Relaxed structures: Fm-3m GeTe(110) on R-3m Sr3P2O8(01-12)

3 cells of GeTe(110) on 2 of Sr3P2O8(01-12), with [1-1-2] along [01-1-1]; the film is strained by +4.2% and −0.1% in the plane and −1.4% along its normal. The learned potential PET-MAD placed the film on the substrate, for up to three pairs of terminations. DFT then relaxed up to 6 Å on each side of the interface, with the rest of the substrate held and the rest of the film rigid, and the same atoms of each slab alone.

The interface (33 Ge, 80 O, 20 P, 30 Sr and 33 Te atoms), relaxed in r2SCAN+rVV10:
196
Lattice="0 7.2728 0 -10.7265 0 0 0 0 57.6" pbc="T T F"
O -8.045 3.683 6.809
O -2.681 3.683 6.809
Sr -5.365 3.048 7.295
Sr -0.002 3.048 7.295
O -8.037 6.2 7.416
O -2.674 6.2 7.416
P -8.043 4.766 7.899
P -2.68 4.766 7.899
O -9.35 1.553 8.742
O -6.74 1.552 8.744
O -3.987 1.553 8.742
O -1.377 1.552 8.744
O -9.318 4.544 8.813
O -6.769 4.541 8.816
O -3.955 4.544 8.813
O -1.406 4.541 8.816
Sr -10.725 6.704 8.918
Sr -5.361 6.704 8.918
P -8.045 1.377 9.551
P -2.682 1.377 9.551
O -8.045 7.269 10.232
O -2.681 7.269 10.232
Sr -10.725 2.969 10.591
Sr -5.362 2.969 10.591
O -8.047 2.47 10.668
O -2.683 2.47 10.668
O -5.364 5.542 11.13
O -0.001 5.542 11.13
Sr -8.044 5.032 11.202
Sr -2.681 5.032 11.202
O -5.363 0.746 11.557
O 0 0.746 11.557
P -5.363 6.643 12.223
P 0 6.643 12.223
O -9.469 3.477 12.91
O -6.621 3.477 12.91
O -4.105 3.477 12.91
O -1.258 3.477 12.91
Sr -8.045 1.34 13.007
Sr -2.682 1.34 13.007
O -9.469 6.476 13.104
O -6.621 6.476 13.104
O -4.105 6.476 13.104
O -1.258 6.476 13.104
P -5.363 3.31 13.791
P 0 3.31 13.791
O -5.363 1.927 14.442
O 0 1.927 14.442
Sr -8.045 4.933 14.738
Sr -2.682 4.933 14.738
O -5.363 4.404 14.882
O 0 4.404 14.882
O -8.045 0.253 15.335
O -2.682 0.253 15.335
Sr -5.363 6.997 15.478
Sr 0 6.997 15.478
O -8.045 2.731 15.774
O -2.682 2.731 15.774
P -8.045 1.348 16.426
P -2.682 1.348 16.426
O -9.303 5.454 17.113
O -6.787 5.454 17.113
O -3.939 5.454 17.113
O -1.424 5.454 17.113
Sr -5.363 3.318 17.21
Sr 0 3.318 17.21
O -9.303 1.181 17.307
O -6.787 1.181 17.307
O -3.939 1.181 17.307
O -1.424 1.181 17.307
P -8.045 5.287 17.994
P -2.682 5.287 17.994
O -8.045 3.904 18.645
O -2.682 3.904 18.645
Sr -5.363 6.911 18.941
Sr 0 6.911 18.941
O -8.045 6.382 19.084
O -2.682 6.382 19.084
O -5.363 2.231 19.538
O 0 2.231 19.538
Sr -8.045 1.702 19.681
Sr -2.682 1.702 19.681
O -5.363 4.709 19.977
O 0 4.709 19.977
P -5.363 3.325 20.628
P 0 3.325 20.628
O -9.469 0.159 21.316
O -6.621 0.159 21.316
O -4.105 0.159 21.316
O -1.258 0.159 21.316
Sr -8.045 5.295 21.412
Sr -2.682 5.295 21.412
O -9.469 3.158 21.509
O -6.621 3.158 21.509
O -4.105 3.158 21.509
O -1.258 3.158 21.509
P -5.365 0.005 22.193
P 0.001 7.26 22.192
O 0.001 5.878 22.848
O -5.362 5.902 22.862
Sr -2.666 1.612 23.17
O -10.721 1.08 23.294
O -5.383 1.104 23.287
Sr -8.049 1.564 23.251
O -2.647 4.164 23.702
Sr -5.336 3.699 23.808
O -7.999 4.127 23.803
Sr -10.721 3.665 23.861
O -2.697 6.633 24.141
O -8.092 6.624 24.221
P -2.678 5.247 24.818
P -8.052 5.243 24.901
O -4.002 2.215 25.449
Sr -5.147 7.192 25.496
Sr -0.05 7.187 25.52
O -9.341 2.033 25.625
O -1.465 2.044 25.553
O -3.973 5.049 25.622
O -1.388 5.09 25.644
O -9.364 5.053 25.688
O -6.751 5.111 25.725
O -6.852 1.72 25.94
P -2.782 1.899 26.405
P -8.207 1.873 26.675
O -2.968 0.458 26.838
Sr -5.381 3.597 27.161
Sr -0.145 3.656 27.227
O -8.616 0.54 27.458
O -2.736 2.937 27.526
O -8.151 3.023 27.646
Ge -7.803 0.098 29.196
Te -9.223 5.11 29.793
Te -1.913 7.27 29.891
Ge -0.489 2.239 30.076
Te -5.452 2.404 30.15
Ge -3.89 4.622 30.166
Te -9.091 1.362 31.528
Ge -7.531 3.723 31.644
Ge -0.265 6.074 31.755
Ge -3.708 1.025 31.878
Te -1.895 3.697 31.93
Te -5.386 6.065 31.912
Te -1.862 0.104 34.121
Te -5.459 2.502 34.077
Ge -4.001 4.797 34.063
Te -9.008 4.953 34.081
Ge -0.359 2.378 34.17
Ge -7.454 7.184 34.168
Te -9.048 1.304 36.094
Ge -3.684 1.304 36.094
Ge -7.26 3.728 36.094
Te -1.897 3.728 36.094
Te -5.472 6.153 36.094
Ge -0.109 6.153 36.094
Ge -7.26 0.092 38.166
Te -1.897 0.092 38.166
Te -5.472 2.516 38.166
Ge -0.109 2.516 38.166
Te -9.048 4.941 38.166
Ge -3.684 4.941 38.166
Te -9.048 1.304 40.238
Ge -3.684 1.304 40.238
Ge -7.26 3.728 40.238
Te -1.897 3.728 40.238
Te -5.472 6.153 40.238
Ge -0.109 6.153 40.238
Ge -7.26 0.092 42.31
Te -1.897 0.092 42.31
Te -5.472 2.516 42.31
Ge -0.109 2.516 42.31
Te -9.048 4.941 42.31
Ge -3.684 4.941 42.31
Te -9.048 1.304 44.382
Ge -3.684 1.304 44.382
Ge -7.26 3.728 44.382
Te -1.897 3.728 44.382
Te -5.472 6.153 44.382
Ge -0.109 6.153 44.382
Ge -0.27 2.345 46.307
Ge -3.846 4.769 46.307
Ge -7.421 7.194 46.307
Te -1.854 0.13 46.386
Te -5.43 2.554 46.386
Te -9.005 4.979 46.386
Te -9.075 1.235 48.676
Te -1.924 3.659 48.676
Te -5.499 6.084 48.676
Ge -3.61 1.346 48.892
Ge -7.186 3.77 48.892
Ge -0.035 6.194 48.892
Ge -7.152 0.203 50.466
Ge -0.001 2.627 50.466
Ge -3.577 5.051 50.466
Te -5.537 2.405 50.735
Te -9.112 4.829 50.735
Te -1.961 7.253 50.735

The strained slab of Fm-3m GeTe(110) alone (33 Ge and 33 Te atoms), relaxed in r2SCAN+rVV10:
66
Lattice="0 7.2728 0 -10.7265 0 0 0 0 34.56" pbc="T T F"
Te -5.593 2.411 6.888
Te -9.168 4.836 6.887
Te -2.017 7.26 6.887
Ge -7.153 0.232 7.1
Ge -0.003 2.657 7.099
Ge -3.577 5.08 7.1
Ge -3.666 1.316 8.722
Ge -7.242 3.74 8.722
Ge -0.091 6.164 8.722
Te -9.146 1.211 8.905
Te -1.994 3.635 8.906
Te -5.569 6.06 8.906
Te -2.002 0.015 11.093
Te -5.578 2.439 11.092
Te -9.152 4.863 11.092
Ge -7.104 0.198 11.18
Ge -10.679 2.622 11.18
Ge -3.528 5.047 11.18
Te -9.098 1.242 13.118
Ge -3.734 1.242 13.118
Ge -7.31 3.666 13.118
Te -1.947 3.666 13.118
Te -5.522 6.09 13.118
Ge -0.159 6.09 13.118
Ge -7.31 0.029 15.191
Te -1.947 0.029 15.191
Te -5.522 2.454 15.191
Ge -0.159 2.454 15.191
Te -9.098 4.878 15.191
Ge -3.734 4.878 15.191
Te -9.098 1.242 17.263
Ge -3.734 1.242 17.263
Ge -7.31 3.666 17.263
Te -1.947 3.666 17.263
Te -5.522 6.09 17.263
Ge -0.159 6.09 17.263
Ge -7.31 0.029 19.335
Te -1.947 0.029 19.335
Te -5.522 2.454 19.335
Ge -0.159 2.454 19.335
Te -9.098 4.878 19.335
Ge -3.734 4.878 19.335
Te -9.098 1.242 21.407
Ge -3.734 1.242 21.407
Ge -7.31 3.666 21.407
Te -1.947 3.666 21.407
Te -5.522 6.09 21.407
Ge -0.159 6.09 21.407
Ge -0.32 2.283 23.331
Ge -3.896 4.707 23.331
Ge -7.471 7.131 23.331
Te -1.904 0.068 23.41
Te -5.48 2.492 23.41
Te -9.055 4.916 23.41
Te -9.125 1.173 25.7
Te -1.974 3.597 25.7
Te -5.549 6.021 25.7
Ge -3.66 1.283 25.917
Ge -7.236 3.708 25.917
Ge -0.085 6.132 25.917
Ge -7.202 0.14 27.49
Ge -0.051 2.564 27.49
Ge -3.627 4.989 27.49
Te -5.587 2.342 27.76
Te -9.162 4.767 27.76
Te -2.011 7.191 27.76
